Relaxed point defects in NbAlCa2O6 (R3)

Each is one defect in a periodic cell, named by the atoms that it adds and removes. Nearby atoms may have rearranged, and its site needn't be the most stable one. Unless it was free, the lattice is the bulk crystal's, which may come from another functional.

One O vacancy (Al8Ca16Nb8O47), relaxed in r2SCAN:
79
Lattice="5.2715 9.1305 0 0 -18.261 0 0 6.087 -10.044" pbc="T T T"
Ca 0.058 -9.119 -9.599
Ca 2.634 -4.546 -9.613
Ca 0.006 0.011 -9.635
Ca 2.719 4.591 -9.607
O 3.622 6.456 -8.67
O 3.221 9.086 -8.669
O 1.159 -10.881 -8.585
O 0.975 -7.264 -8.645
O 3.789 -6.243 -8.615
O 0.584 -4.624 -8.631
O 1.106 -1.678 -8.599
O 3.28 -0.086 -8.622
O 0.962 1.797 -8.601
O 3.766 2.839 -8.625
O 0.741 4.444 -8.55
O 3.514 -2.74 -8.529
Nb 0.025 -12.211 -7.742
Nb 2.663 -7.552 -7.727
Nb 0.012 -3.012 -7.719
Nb 2.672 1.51 -7.722
Al 2.681 7.699 -7.43
Al 0.005 -6.064 -7.341
Al 2.662 -1.531 -7.295
Al 0.06 3.032 -7.307
O 2.108 -9.071 -6.442
O 1.64 -6.344 -6.43
O 4.791 -4.553 -6.391
O 1.531 -2.739 -6.373
O 4.252 -1.846 -6.364
O 2.133 0.03 -6.398
O 4.244 1.796 -6.421
O 1.656 2.717 -6.381
O 4.697 4.605 -6.426
O 4.201 7.309 -6.409
O 4.229 10.927 -6.409
Ca 0.011 -9.155 -5.534
Ca 2.674 -4.528 -5.521
Ca 0.033 -0.009 -5.501
Ca 2.605 4.588 -5.534
Ca 2.639 -7.595 -4.602
Ca 5.249 -3.023 -4.585
Ca 2.682 1.539 -4.594
Ca 5.26 6.068 -4.587
O 1.114 -13.886 -3.607
O 0.959 -10.335 -3.617
O 3.761 -9.307 -3.593
O 0.583 -7.689 -3.626
O 3.605 -5.791 -3.604
O 1.138 -4.769 -3.618
O 3.236 -3.144 -3.592
O 0.941 -1.241 -3.587
O 3.747 -0.207 -3.6
O 0.633 1.423 -3.581
O 3.598 3.385 -3.622
O 3.202 6.023 -3.632
Nb 0.026 -15.215 -2.702
Nb 2.646 -10.625 -2.699
Nb 0.018 -6.068 -2.716
Nb 2.644 -1.525 -2.696
Al 0.01 -9.113 -2.327
Al 2.661 -4.569 -2.309
Al 0.017 0.004 -2.302
Al 2.656 4.594 -2.325
O 2.106 -12.122 -1.398
O 1.627 -9.401 -1.4
O 4.773 -7.576 -1.365
O 1.584 -5.814 -1.398
O 4.271 -4.883 -1.382
O 2.134 -3.02 -1.374
O 4.229 -1.236 -1.398
O 1.626 -0.324 -1.374
O 4.729 1.571 -1.412
O 1.596 3.346 -1.395
O 4.283 4.307 -1.412
O 4.211 7.9 -1.374
Ca 0.014 -12.177 -0.502
Ca 2.673 -7.589 -0.455
Ca 0.049 -3.011 -0.46
Ca 2.645 1.524 -0.534
